Relaxed point defects in TaON (P21/c)

Each is one defect in a periodic cell, named by the atoms that it adds and removes. Nearby atoms may have rearranged, and its site needn't be the most stable one. Unless it was free, the lattice is the bulk crystal's, which may come from another functional.

One interstitial B atom (BN32O32Ta32, charge +1), loosely relaxed in r2SCAN:
97
Lattice="-1.7299 0 10.2272 9.0779 0 5.1073 -0.8649 10.0696 5.1136" pbc="T T T"
Ta 0.7 0.154 1.516
N -0.169 3.756 2.667
O 1.588 0.893 3.334
Ta 0.337 2.304 4.018
O 2.065 3.408 4.333
N 3.865 1.247 4.953
N -0.615 3.813 5.221
N 4.386 3.809 5.212
N -0.632 8.832 5.231
O 1.181 1.639 5.88
O 6.153 1.659 5.876
O 1.182 6.68 5.884
Ta 7.872 2.749 6.221
Ta 2.891 2.753 6.209
Ta 2.899 7.867 6.193
Ta -0.092 0.238 6.565
Ta 4.896 0.241 6.553
Ta -0.068 5.283 6.556
Ta 4.898 5.274 6.563
O 1.631 4.162 6.886
O 6.608 4.166 6.881
O 1.511 9.107 7.001
N 3.402 1.285 7.548
N 8.35 1.298 7.575
N 3.414 6.367 7.55
N -1.024 3.738 7.77
N 3.936 3.749 7.758
N -1.084 8.77 7.806
N 3.904 8.829 7.783
O 0.764 0.916 8.403
O 5.715 0.884 8.435
O 0.756 5.939 8.442
O 5.705 5.918 8.458
Ta 2.487 4.872 8.731
Ta 7.409 4.805 8.774
Ta 2.401 9.818 8.821
Ta -0.506 2.302 9.089
Ta 4.431 2.287 9.129
Ta -0.528 7.315 9.141
Ta 4.449 7.356 9.108
O 6.163 3.376 9.422
O 6.156 8.45 9.434
O 1.205 3.453 9.483
O 1.16 8.444 9.497
N 7.937 1.233 10.128
N 2.873 1.292 10.124
N 2.975 6.304 10.122
N 7.935 6.265 10.12
N -1.428 3.789 10.342
N 3.602 3.909 10.283
N 3.488 8.851 10.335
N -1.471 8.84 10.351
O 0.498 1.298 10.93
O 5.241 1.641 10.987
O 0.308 6.668 11.021
O 5.289 6.709 11.001
B 1.843 0.856 11.14
Ta 6.987 2.75 11.318
Ta 2.125 3.013 11.306
Ta 2.026 7.771 11.341
Ta 6.982 7.772 11.334
Ta 4.059 0.156 11.66
Ta -0.96 5.272 11.695
Ta 4.071 5.324 11.693
O 0.755 4.176 12.026
O 5.744 4.158 12
O 0.756 9.185 12.023
O 5.73 9.207 11.99
N 2.423 1.25 12.5
N 7.496 1.294 12.675
N 2.545 6.319 12.685
N 7.524 6.315 12.678
N 3.135 3.785 12.905
N -1.909 8.799 12.912
N 3.079 8.778 12.869
O 4.823 0.901 13.546
O -0.119 5.924 13.575
O 4.896 5.924 13.556
Ta 1.58 9.816 13.844
Ta 1.595 4.84 13.921
Ta 6.582 4.802 13.885
Ta 6.532 9.851 13.902
Ta 3.61 2.32 14.228
Ta -1.393 7.322 14.247
Ta 3.605 7.326 14.229
O 5.312 3.398 14.565
O 0.318 8.442 14.567
O 5.319 8.419 14.558
N 7.138 1.245 15.248
N 2.115 6.268 15.249
N 7.083 6.251 15.243
N 2.735 8.79 15.395
O 4.433 6.669 16.122
Ta 6.139 7.773 16.451
O 4.865 9.17 17.133
N 6.649 6.33 17.799
Ta 5.7 9.856 19.017

One interstitial B atom (BN32O32Ta32, charge +2, atomic moments summing to 0.8 μB), loosely relaxed in r2SCAN:
97
Lattice="-1.7299 0 10.2272 9.0779 0 5.1073 -0.8649 10.0696 5.1136" pbc="T T T"
Ta 0.65 0.195 1.47
N -0.165 3.74 2.651
O 1.572 0.81 3.342
Ta 0.344 2.289 4.009
O 2.081 3.357 4.302
N 3.851 1.221 5.008
N -0.613 3.792 5.207
N 4.377 3.796 5.202
N -0.608 8.84 5.2
O 1.164 1.647 5.896
O 6.139 1.655 5.887
O 1.167 6.767 5.944
Ta 2.891 2.73 6.215
Ta 7.856 2.749 6.202
Ta 2.947 7.698 6.154
Ta -0.096 0.218 6.546
Ta 4.901 0.212 6.574
Ta 4.916 5.233 6.557
Ta -0.08 5.254 6.557
O 1.812 9.497 6.603
O 1.646 4.178 6.85
O 6.612 4.164 6.867
N 3.429 6.308 7.545
N 3.385 1.273 7.598
N 8.342 1.296 7.561
N -1.03 3.735 7.746
N -1.023 8.769 7.748
N 3.956 3.725 7.756
N 3.883 8.781 7.762
O 0.723 0.861 8.437
O 0.745 5.889 8.443
O 5.698 0.841 8.458
O 5.715 5.892 8.458
Ta 2.477 4.831 8.732
Ta 7.425 4.796 8.765
Ta 2.445 9.837 8.847
Ta -0.514 2.305 9.075
Ta 4.433 2.282 9.123
Ta -0.52 7.306 9.114
Ta 4.464 7.327 9.104
O 6.165 3.334 9.385
O 1.205 3.416 9.442
O 1.216 8.389 9.359
O 6.174 8.416 9.408
N 7.931 1.214 10.114
N 2.99 6.26 10.102
N 7.961 6.253 10.118
N 2.679 1.069 10.274
N -1.448 3.789 10.318
N 3.564 3.818 10.281
N -1.459 8.826 10.31
N 3.51 8.834 10.329
O 5.195 1.638 10.988
O 0.305 6.68 11
O 5.284 6.697 11.002
O 0.393 1.587 11.064
Ta 6.981 2.731 11.301
Ta 2.078 2.977 11.311
Ta 2.032 7.739 11.312
Ta 6.993 7.753 11.307
B 1.577 0.727 11.352
Ta 4.076 0.15 11.679
Ta -0.967 5.259 11.679
Ta 4.058 5.28 11.676
O 0.773 9.19 11.943
O 5.735 4.145 11.977
O 0.761 4.215 11.996
O 5.75 9.2 11.975
N 2.412 1.259 12.578
N 7.482 1.288 12.661
N 2.553 6.308 12.675
N 7.516 6.311 12.669
N 3.103 3.758 12.891
N -1.908 8.781 12.877
N 3.085 8.75 12.851
O 4.803 0.855 13.558
O -0.135 5.887 13.592
O 4.869 5.896 13.553
Ta 1.581 9.784 13.804
Ta 1.586 4.818 13.896
Ta 6.57 4.796 13.872
Ta 6.547 9.835 13.882
Ta 3.589 2.301 14.233
Ta -1.385 7.33 14.221
Ta 3.617 7.318 14.214
O 5.301 3.373 14.541
O 0.36 8.368 14.487
O 5.318 8.401 14.53
N 7.109 1.238 15.232
N 7.079 6.245 15.226
N 2.124 6.251 15.232
N 2.677 8.815 15.405
O 4.423 6.671 16.117
Ta 6.146 7.749 16.424
O 4.881 9.184 17.09
N 6.644 6.316 17.787
Ta 5.7 9.845 18.991

One interstitial B atom (BN64O64Ta64, charge +3), loosely relaxed in r2SCAN:
193
Lattice="-8.213 0 -10.2209 9.9429 -10.0696 -0.0063 -9.9429 -10.0696 0.0063" pbc="T T T"
N -12.872 -11.309 -10.152
N -13.752 -9.001 -10.16
N -7.931 -16.333 -10.116
N -7.946 -11.296 -10.12
N -2.98 -11.296 -10.122
N -12.898 -6.255 -10.135
N -7.976 -6.266 -10.118
N -2.982 -6.263 -10.123
N -7.958 -1.219 -10.123
O -11.233 -8.426 -9.451
O -6.088 -18.546 -9.38
O -11.137 -13.47 -9.439
O -6.175 -13.456 -9.439
O -1.188 -13.445 -9.447
O -6.183 -8.422 -9.436
O -1.198 -8.425 -9.441
O -6.178 -3.303 -9.385
Ta -14.339 -12.451 -9.173
Ta -9.439 -17.376 -9.121
Ta -4.428 -17.162 -9.12
Ta -9.419 -12.375 -9.127
Ta -4.466 -12.346 -9.121
B -14.856 -9.351 -9.085
Ta -9.44 -7.331 -9.125
Ta -4.464 -7.331 -9.121
Ta -9.434 -2.295 -9.127
Ta -7.456 -14.85 -8.768
Ta -2.423 -14.825 -8.765
Ta -12.355 -9.91 -8.752
Ta -7.44 -9.841 -8.768
Ta -2.462 -9.841 -8.77
Ta -7.433 -4.814 -8.767
Ta -2.446 -4.829 -8.766
O -15.482 -10.638 -8.722
Ta 2.377 -9.863 -8.747
O -10.69 -10.956 -8.451
O -5.724 -10.938 -8.453
O -0.743 -10.943 -8.455
O -10.698 -5.91 -8.461
O -5.716 -5.889 -8.467
O -10.689 -15.975 -8.442
O -5.727 -15.919 -8.444
N -14.027 -8.805 -7.864
N -8.919 -13.81 -7.762
N -3.93 -13.809 -7.771
N -8.942 -8.778 -7.77
N -3.946 -8.78 -7.764
N 0.988 -8.761 -7.764
N -3.928 -3.754 -7.777
N -8.915 -3.743 -7.771
N -8.382 -16.387 -7.562
N -3.395 -16.369 -7.556
N -13.412 -11.352 -7.556
N -8.397 -11.352 -7.559
N -3.419 -11.354 -7.566
N 1.565 -11.355 -7.581
N -8.389 -6.323 -7.573
N -3.418 -6.327 -7.562
O -6.611 -14.222 -6.871
O -1.623 -14.214 -6.897
O -11.64 -9.197 -6.881
O -6.622 -9.194 -6.88
O -1.647 -9.203 -6.869
O 3.3 -9.244 -6.885
O -6.616 -4.176 -6.877
O -1.638 -4.161 -6.876
Ta -9.867 -10.296 -6.551
Ta -4.901 -10.29 -6.564
Ta 0.058 -10.295 -6.552
Ta -9.862 -5.258 -6.565
Ta -4.9 -5.27 -6.561
Ta -9.867 -15.333 -6.548
Ta -4.9 -15.296 -6.537
Ta -14.853 -10.294 -6.48
Ta -2.892 -17.821 -6.208
Ta -7.871 -12.804 -6.207
Ta -2.896 -12.797 -6.214
Ta 2.067 -12.829 -6.219
Ta -7.87 -7.776 -6.216
Ta -2.901 -7.778 -6.207
Ta 2.07 -7.77 -6.209
Ta -2.894 -2.749 -6.216
O -6.145 -1.659 -5.961
O -6.144 -16.752 -5.908
O -11.138 -11.7 -5.895
O -6.154 -11.714 -5.899
O -1.185 -11.712 -5.897
O -11.141 -6.671 -5.892
O -6.155 -6.683 -5.894
O -1.184 -6.68 -5.897
N -4.355 -18.905 -5.227
N -9.348 -13.874 -5.208
N -4.374 -13.871 -5.21
N 0.595 -13.879 -5.219
N -9.358 -8.837 -5.215
N -4.387 -8.842 -5.191
N 0.594 -8.844 -5.212
N -4.368 -3.804 -5.226
N -3.843 -16.333 -5.005
N -8.824 -11.294 -5.006
N -3.843 -11.293 -5.016
N 1.128 -11.303 -5.019
N -8.825 -6.261 -5.012
N -3.854 -6.262 -5.003
N 1.13 -6.265 -5.009
N -3.852 -1.227 -4.989
O -2.075 -18.479 -4.336
O -7.04 -13.463 -4.318
O -2.068 -13.462 -4.327
O 2.909 -13.46 -4.349
O -7.046 -8.426 -4.321
O -2.074 -8.422 -4.314
O 2.911 -8.428 -4.337
O -2.067 -3.381 -4.329
Ta -5.332 -17.391 -4
Ta -10.299 -12.36 -4.004
Ta -5.322 -12.372 -4.022
Ta -0.355 -12.362 -4.008
Ta -10.301 -7.321 -4.009
Ta -5.326 -7.333 -4.004
Ta -0.356 -7.328 -4.006
Ta -5.325 -2.3 -4.006
Ta -3.319 -14.879 -3.652
Ta 1.652 -14.873 -3.672
Ta -8.309 -9.835 -3.662
Ta -3.325 -9.846 -3.652
Ta 1.645 -9.845 -3.664
Ta 6.628 -9.841 -3.654
Ta -3.313 -4.804 -3.671
Ta 1.642 -4.808 -3.659
O -6.588 -10.943 -3.358
O 3.364 -10.946 -3.366
O -1.606 -5.895 -3.351
O -6.586 -15.982 -3.339
O -1.607 -15.979 -3.339
O -11.552 -10.934 -3.332
O -1.612 -10.936 -3.348
O -6.574 -5.906 -3.343
N -4.803 -13.823 -2.657
N 0.176 -13.821 -2.664
N -9.787 -8.769 -2.656
N 0.164 -8.781 -2.658
N 5.143 -8.782 -2.671
N -4.799 -3.745 -2.668
N 0.164 -3.743 -2.659
N -4.822 -8.779 -2.593
N -4.279 -16.397 -2.451
N 0.704 -16.391 -2.463
N -4.267 -11.377 -2.48
N 0.696 -11.36 -2.46
N 5.663 -11.357 -2.456
N -4.253 -6.328 -2.453
N 0.689 -6.322 -2.451
N -9.255 -11.353 -2.447
O -2.485 -14.239 -1.775
O 2.487 -14.217 -1.79
O -7.488 -9.195 -1.771
O -2.516 -9.201 -1.756
O 2.47 -9.198 -1.778
O 7.45 -9.188 -1.777
O -2.501 -4.161 -1.767
O 2.464 -4.174 -1.755
Ta -5.761 -15.347 -1.459
Ta -0.776 -15.332 -1.454
Ta -5.771 -10.357 -1.519
Ta -10.729 -10.288 -1.452
Ta -0.782 -10.296 -1.458
Ta 4.182 -10.291 -1.457
Ta -0.784 -5.252 -1.461
Ta -5.741 -5.226 -1.484
Ta 1.217 -17.824 -1.138
Ta -3.729 -12.824 -1.117
Ta 1.219 -12.806 -1.11
Ta 6.188 -12.797 -1.116
Ta -3.749 -7.757 -1.108
Ta 1.208 -7.781 -1.105
Ta 6.185 -7.777 -1.105
Ta 1.211 -2.74 -1.115
O -2.041 -16.739 -0.778
O -6.994 -11.759 -0.836
O -2.033 -11.722 -0.796
O 2.929 -11.712 -0.793
O -2.056 -6.711 -0.828
O 2.923 -6.685 -0.793
O -7.017 -6.633 -0.758
O -2.04 -1.639 -0.792
N -0.236 -18.89 -0.094
N -5.223 -13.883 -0.104
N -0.269 -13.874 -0.108
N 4.716 -13.877 -0.108
N -0.285 -8.842 -0.101
N 4.705 -8.84 -0.107
N -0.249 -3.805 -0.101
